Relaxed point defects in In3SeS2 (Cmcm)

Each is one defect in a periodic cell, named by the atoms that it adds and removes. Nearby atoms may have rearranged, and its site needn't be the most stable one. Unless it was free, the lattice is the bulk crystal's, which may come from another functional.

S in place of one In atom (In35S25Se12, charge -1), loosely relaxed in r2SCAN+rVV10:
72
Lattice="5.8768 -10.1727 0 5.8768 10.1727 0 0 0 16.5743" pbc="T T T"
S 3.976 4.87 1.17
Se 5.902 -5.658 1.487
S 7.831 -2.189 1.52
Se 5.728 1.214 1.5
S 9.821 1.158 1.501
S 7.892 4.56 1.517
Se 6.031 8.11 1.517
S 3.911 -2.227 1.594
S 2.318 1.38 2.159
In 5.822 5.61 2.539
In 8.038 -4.517 2.582
In 7.777 2.256 2.575
In 3.903 -4.483 2.731
In 9.753 -1.073 2.67
In 5.903 -1.045 2.655
In 5.815 -7.944 2.793
In 2.121 -1.094 2.943
S 3.103 2.666 3.585
In 5.846 5.516 5.347
In 7.874 -4.527 5.369
In 5.857 -1.273 5.444
In 7.853 2.261 5.379
In 3.863 -4.537 5.522
In 9.698 -1.124 5.47
In 5.79 -8.016 5.57
In 1.966 -1.229 5.697
In 3.701 2.107 5.944
S 3.895 4.496 6.641
S 7.787 4.476 6.625
S 7.818 -2.319 6.659
S 9.675 1.088 6.716
Se 5.907 -5.663 6.757
S 3.952 -2.331 6.772
Se 5.898 1.051 6.761
Se 5.761 7.78 6.762
S 1.731 0.979 6.923
Se 5.864 -7.923 9.751
S 3.924 -4.536 9.842
Se 5.891 -1.144 9.758
S 9.798 -1.14 9.849
Se 5.882 5.619 9.75
S 7.853 -4.542 9.873
S 1.975 -1.161 9.856
S 7.836 2.234 9.863
S 3.933 2.257 9.861
In 5.878 -5.617 11.029
In 3.896 -2.306 11.03
In 7.889 -2.295 11.033
In 2 1.095 10.996
In 9.755 1.09 11.039
In 7.891 4.479 11.021
In 5.878 7.935 11.016
In 5.883 1.156 11.055
In 3.893 4.491 11.065
In 5.885 -5.622 13.819
In 3.906 -2.287 13.819
In 7.879 -2.28 13.824
In 2.02 1.111 13.78
In 9.77 1.095 13.831
In 7.907 4.495 13.804
In 5.899 7.961 13.806
In 5.882 1.172 13.857
In 3.893 4.5 13.863
S 3.937 -4.524 14.991
S 7.826 -4.521 14.978
S 1.983 -1.118 14.967
S 9.812 -1.145 14.988
S 3.908 2.25 15.002
S 7.858 2.261 14.989
Se 5.908 -7.936 15.095
Se 5.885 -1.141 15.113
Se 5.925 5.658 15.072

S in place of one In atom (In35S25Se12, charge -3), relaxed in r2SCAN+rVV10:
72
Lattice="5.8768 -10.1727 0 5.8768 10.1727 0 0 0 16.5743" pbc="T T T"
S 1.728 0.884 1.1
S 3.959 4.777 1.116
Se 5.708 1.17 1.533
Se 5.954 -5.676 1.57
S 3.964 -2.342 1.571
S 7.859 -2.263 1.554
S 9.914 1.168 1.612
S 7.878 4.469 1.553
Se 5.959 7.828 1.611
In 5.919 -1.113 2.637
In 9.784 -1.084 2.647
In 2.102 -0.971 2.611
In 7.832 2.138 2.57
In 5.757 5.384 2.621
In 3.896 -4.566 2.744
In 8.124 -4.637 2.68
In 6.378 -8.009 2.785
S 3.027 2.821 3.696
In 5.843 -1.209 5.433
In 2.004 -1.064 5.418
In 9.676 -1.115 5.449
In 7.819 2.249 5.384
In 5.799 5.487 5.425
In 5.78 -8.078 5.501
In 3.836 -4.53 5.518
In 7.923 -4.476 5.453
In 3.607 2.343 5.939
Se 5.867 7.867 6.635
Se 5.892 -5.682 6.714
S 3.878 -2.273 6.663
S 7.784 -2.228 6.718
Se 5.791 1.128 6.736
S 9.661 1.089 6.727
S 7.793 4.468 6.663
S 1.746 0.983 6.922
S 3.893 4.661 6.902
Se 5.916 -1.119 9.749
Se 5.911 -7.914 9.773
S 3.948 -4.513 9.84
Se 5.912 5.659 9.77
S 7.873 -4.507 9.908
S 2.005 -1.124 9.909
S 9.837 -1.117 9.873
S 3.941 2.272 9.924
S 7.862 2.256 9.891
In 5.894 -5.599 11.035
In 3.938 -2.287 11.042
In 7.917 4.511 11.036
In 7.912 -2.253 11.051
In 2.017 1.114 11.096
In 9.792 1.117 11.062
In 5.909 1.167 11.072
In 3.923 4.524 11.085
In 5.911 7.962 11.055
In 5.888 -5.621 13.82
In 3.948 -2.288 13.832
In 7.9 -2.254 13.846
In 7.914 4.518 13.825
In 5.919 7.96 13.845
In 2.028 1.116 13.899
In 9.799 1.12 13.858
In 5.906 1.176 13.875
In 3.916 4.519 13.884
S 3.955 -4.52 15.005
S 7.833 -4.505 14.969
S 2.02 -1.156 14.99
S 9.836 -1.125 15.012
S 3.955 2.276 15.023
S 7.874 2.278 15
Se 5.9 -7.896 15.142
Se 5.913 -1.126 15.148
Se 5.938 5.661 15.116

S in place of one In atom (In35S25Se12, charge -2, atomic moments summing to 0.6 μB), loosely relaxed in r2SCAN+rVV10:
72
Lattice="5.8768 -10.1727 0 5.8768 10.1727 0 0 0 16.5743" pbc="T T T"
S 1.685 0.897 1.115
Se 5.92 -5.656 1.535
S 7.858 -2.302 1.542
Se 5.74 1.136 1.451
Se 5.877 7.817 1.54
S 3.934 -2.325 1.56
S 9.798 1.143 1.563
S 3.938 4.445 1.611
S 7.841 4.498 1.579
In 6.101 -8.06 2.648
In 5.897 -1.11 2.615
In 2.045 -0.988 2.585
In 7.759 2.174 2.602
In 3.879 -4.541 2.746
In 9.748 -1.095 2.671
In 7.969 -4.555 2.777
In 5.844 5.502 2.765
S 3.076 2.74 3.566
In 5.863 -7.997 5.426
In 5.861 -1.158 5.413
In 2.023 -1.03 5.392
In 7.861 2.311 5.4
In 3.871 -4.487 5.523
In 7.905 -4.42 5.54
In 9.723 -1.068 5.471
In 5.872 5.609 5.543
In 3.764 2.432 5.846
S 3.9 -2.22 6.644
Se 5.896 -5.667 6.741
S 7.806 -2.165 6.715
Se 5.857 1.165 6.737
S 9.743 1.161 6.668
S 7.846 4.514 6.702
Se 5.905 7.975 6.715
S 1.859 1.092 6.794
S 3.918 4.705 6.896
Se 5.913 -7.932 9.772
S 3.945 -4.535 9.85
Se 5.913 -1.134 9.753
Se 5.92 5.646 9.76
S 7.864 -4.521 9.884
S 1.996 -1.138 9.894
S 9.835 -1.141 9.878
S 3.945 2.243 9.906
S 7.861 2.243 9.892
In 5.9 -5.616 11.035
In 3.926 -2.299 11.029
In 7.906 -2.278 11.048
In 3.917 4.503 11.038
In 7.911 4.493 11.044
In 2.021 1.095 11.086
In 9.79 1.098 11.054
In 5.91 1.152 11.079
In 5.913 7.943 11.056
In 5.9 -5.633 13.824
In 3.94 -2.317 13.815
In 7.911 -2.297 13.842
In 9.793 1.096 13.846
In 3.912 4.483 13.828
In 7.913 4.478 13.837
In 5.911 7.926 13.849
In 2.03 1.084 13.887
In 5.909 1.152 13.883
S 3.953 -4.543 14.999
S 7.864 -4.545 14.988
S 2.015 -1.186 14.985
S 9.832 -1.146 15.007
S 7.877 2.247 15.014
S 3.95 2.26 15.012
Se 5.9 -7.918 15.12
Se 5.913 -1.168 15.126
Se 5.909 5.615 15.116

S in place of one Se atom (In36S25Se11, charge -2), relaxed in r2SCAN+rVV10:
72
Lattice="5.8768 -10.1727 0 5.8768 10.1727 0 0 0 16.5743" pbc="T T T"
S 5.523 -5.835 1.192
S 7.782 -2.199 1.494
Se 5.76 1.16 1.514
Se 5.789 7.896 1.549
S 3.879 -2.281 1.571
S 1.901 1.139 1.59
S 9.683 1.108 1.576
S 7.646 4.531 1.598
S 3.702 4.571 1.63
In 5.762 -7.867 2.636
In 3.862 -4.604 2.635
In 7.349 -4.519 2.747
In 5.856 -1.195 2.736
In 1.955 -1.121 2.733
In 7.794 2.301 2.747
In 9.63 -1.14 2.797
In 3.772 2.363 2.788
In 5.654 5.585 2.851
In 5.965 -7.796 5.441
In 4.105 -4.521 5.429
In 8.472 -4.205 5.411
In 5.957 -1.169 5.524
In 2.024 -1.106 5.509
In 7.932 2.325 5.541
In 9.758 -1.054 5.576
In 3.917 2.355 5.585
In 5.943 5.56 5.625
S 3.96 -2.272 6.625
Se 6.193 -5.504 6.671
S 1.962 1.145 6.65
S 9.911 1.249 6.666
S 8.044 4.557 6.695
Se 5.921 1.154 6.79
Se 5.911 7.944 6.811
S 7.854 -2.052 6.87
S 4.151 4.406 6.971
Se 5.877 -7.928 9.736
Se 5.87 -1.157 9.755
Se 5.884 5.626 9.76
S 3.921 -4.541 9.87
S 7.839 -4.537 9.877
S 1.964 -1.157 9.85
S 9.803 -1.147 9.879
S 3.908 2.223 9.877
S 7.832 2.239 9.872
In 5.879 -5.633 11.036
In 3.878 -2.298 11.037
In 7.873 -2.294 11.034
In 1.982 1.076 11.029
In 5.874 1.145 11.038
In 9.765 1.099 11.031
In 3.882 4.471 11.026
In 7.88 4.48 11.039
In 5.89 7.934 11.034
In 5.863 -5.639 13.839
In 3.858 -2.298 13.824
In 7.855 -2.304 13.827
In 1.976 1.064 13.815
In 5.863 1.145 13.83
In 9.752 1.083 13.822
In 3.861 4.47 13.82
In 7.856 4.476 13.833
In 5.869 7.926 13.827
S 3.9 -4.537 14.986
S 7.824 -4.544 14.993
S 1.943 -1.161 15.009
S 9.782 -1.16 14.984
S 3.894 2.23 14.983
S 7.827 2.231 14.991
Se 5.873 -7.955 15.103
Se 5.857 -1.16 15.107
Se 5.85 5.619 15.108

S in place of one Se atom (In36S25Se11, charge -4), relaxed in r2SCAN+rVV10:
72
Lattice="5.8768 -10.1727 0 5.8768 10.1727 0 0 0 16.5743" pbc="T T T"
S 5.567 -5.839 1.224
S 7.822 -2.197 1.544
Se 5.757 1.202 1.542
Se 5.812 7.902 1.547
S 3.899 -2.275 1.592
S 1.921 1.141 1.614
S 9.694 1.12 1.589
S 7.655 4.538 1.608
S 3.696 4.592 1.65
In 3.878 -4.61 2.631
In 5.778 -7.873 2.653
In 5.874 -1.172 2.737
In 1.97 -1.12 2.746
In 7.344 -4.498 2.785
In 9.674 -1.123 2.816
In 7.805 2.314 2.763
In 3.774 2.393 2.815
In 5.659 5.597 2.856
In 4.12 -4.536 5.423
In 8.493 -4.196 5.419
In 5.97 -7.794 5.454
In 5.952 -1.166 5.524
In 2.025 -1.111 5.523
In 9.75 -1.05 5.591
In 7.923 2.317 5.553
In 3.92 2.356 5.6
In 5.924 5.544 5.625
S 3.962 -2.288 6.612
S 1.965 1.145 6.649
Se 6.209 -5.504 6.67
S 9.912 1.257 6.672
S 8.037 4.556 6.677
Se 5.916 1.147 6.803
Se 5.902 7.93 6.795
S 7.838 -2.054 6.866
S 4.148 4.392 6.99
S 1.713 -1.002 9.576
S 3.907 -4.735 9.692
Se 5.814 -7.936 9.763
Se 5.843 5.63 9.76
S 7.767 -4.509 9.943
Se 5.524 -1.283 9.885
S 9.572 -1.164 9.88
S 7.707 2.129 9.885
S 3.88 2.239 9.905
In 5.808 8.013 10.931
In 1.93 1.031 10.974
In 9.688 1.068 11.023
In 7.87 4.436 10.964
In 3.836 4.497 11.026
In 5.782 -5.626 11.053
In 3.247 -2.595 11.132
In 7.616 -2.258 11.123
In 5.762 1.015 11.091
In 7.957 4.537 13.738
In 6.09 7.976 13.697
In 5.868 -5.605 13.844
In 4.386 -2.32 13.763
In 2.081 1.012 13.761
In 9.809 1.086 13.814
In 3.892 4.517 13.802
In 7.891 -2.194 13.909
In 5.951 1.136 13.887
S 2.179 -1.201 14.904
S 3.934 2.27 14.95
Se 5.976 -7.975 15.045
S 3.921 -4.592 15.048
S 7.853 -4.513 14.978
S 9.98 -1.146 14.95
S 7.918 2.295 14.965
Se 5.926 5.669 14.998
Se 6.164 -0.941 15.44
